Relaxed structures: Tl4CdHgSi2Te8

In Tl4CdHgSi2Te8, every Te atom was replaced by S or Se. Each began in the structure of Tl4CdHgSi2Te8, and the atoms and the lattice relaxed within its symmetry.

Tl4CdHgSi2Te8 (P-42m), relaxed in r2SCAN (VASP):
{"group": "P-42m", "cell": {"a": 8.561, "c": 7.141}, "sites": [["Cd", "1a", 0, 0, 0], ["Hg", "1b", 0.5, 0.5, 0.5], ["Si", "1c", 0, 0, 0.5], ["Si", "1d", 0.5, 0.5, 0], ["Te", "4n", 0.1675, 0.1675, 0.7158], ["Te", "4n", 0.3321, 0.3321, 0.2147], ["Tl", "2e", 0, 0.5, 0], ["Tl", "2f", 0, 0.5, 0.5]]}

Tl4CdHgSi2Te8 (P-42m), relaxed in SCAN (VASP):
{"group": "P-42m", "cell": {"a": 8.516, "c": 7.087}, "sites": [["Cd", "1a", 0, 0, 0], ["Hg", "1b", 0.5, 0.5, 0.5], ["Si", "1c", 0, 0, 0.5], ["Si", "1d", 0.5, 0.5, 0], ["Te", "4n", 0.1684, 0.1684, 0.7167], ["Te", "4n", 0.332, 0.332, 0.2171], ["Tl", "2e", 0, 0.5, 0], ["Tl", "2f", 0, 0.5, 0.5]]}

Tl4CdHgSi2S8 (P-42m), unstable to distortion according to a learned potential, relaxed in PBEsol (VASP):
{"group": "P-42m", "cell": {"a": 7.671, "c": 6.448}, "sites": [["Cd", "1a", 0, 0, 0], ["Hg", "1b", 0.5, 0.5, 0.5], ["S", "4n", 0.1575, 0.1575, 0.7035], ["S", "4n", 0.3417, 0.3417, 0.2014], ["Si", "1c", 0, 0, 0.5], ["Si", "1d", 0.5, 0.5, 0], ["Tl", "2e", 0, 0.5, 0], ["Tl", "2f", 0, 0.5, 0.5]]}

Tl4CdHgSi2Se8 (P-42m), relaxed in PBEsol (VASP):
{"group": "P-42m", "cell": {"a": 7.927, "c": 6.66}, "sites": [["Cd", "1a", 0, 0, 0], ["Hg", "1b", 0.5, 0.5, 0.5], ["Se", "4n", 0.1643, 0.1643, 0.7093], ["Se", "4n", 0.3348, 0.3348, 0.2072], ["Si", "1c", 0, 0, 0.5], ["Si", "1d", 0.5, 0.5, 0], ["Tl", "2e", 0, 0.5, 0], ["Tl", "2f", 0, 0.5, 0.5]]}

Tl4CdHgSi2Se8 (P-42m), relaxed in SCAN (VASP):
{"group": "P-42m", "cell": {"a": 8.056, "c": 6.736}, "sites": [["Cd", "1a", 0, 0, 0], ["Hg", "1b", 0.5, 0.5, 0.5], ["Se", "4n", 0.1602, 0.1602, 0.7074], ["Se", "4n", 0.3392, 0.3392, 0.2059], ["Si", "1c", 0, 0, 0.5], ["Si", "1d", 0.5, 0.5, 0], ["Tl", "2e", 0, 0.5, 0], ["Tl", "2f", 0, 0.5, 0.5]]}

Tl4CdHgSi2Se8 (P-42m), held on the lattice of Tl4CdHgSi2Te8, relaxed in r2SCAN (VASP):
{"group": "P-42m", "cell": {"a": 8.562, "c": 7.141}, "sites": [["Cd", "1a", 0, 0, 0], ["Hg", "1b", 0.5, 0.5, 0.5], ["Se", "4n", 0.1492, 0.1492, 0.7038], ["Se", "4n", 0.3502, 0.3502, 0.2018], ["Si", "1c", 0, 0, 0.5], ["Si", "1d", 0.5, 0.5, 0], ["Tl", "2e", 0, 0.5, 0], ["Tl", "2f", 0, 0.5, 0.5]]}

Tl4CdHgSi2Se8 (P-42m), held on the lattice of Tl4CdHgSi2Te8, relaxed in PBEsol (VASP):
{"group": "P-42m", "cell": {"a": 8.331, "c": 6.985}, "sites": [["Cd", "1a", 0, 0, 0], ["Hg", "1b", 0.5, 0.5, 0.5], ["Se", "4n", 0.1544, 0.1544, 0.7066], ["Se", "4n", 0.345, 0.345, 0.2049], ["Si", "1c", 0, 0, 0.5], ["Si", "1d", 0.5, 0.5, 0], ["Tl", "2e", 0, 0.5, 0], ["Tl", "2f", 0, 0.5, 0.5]]}
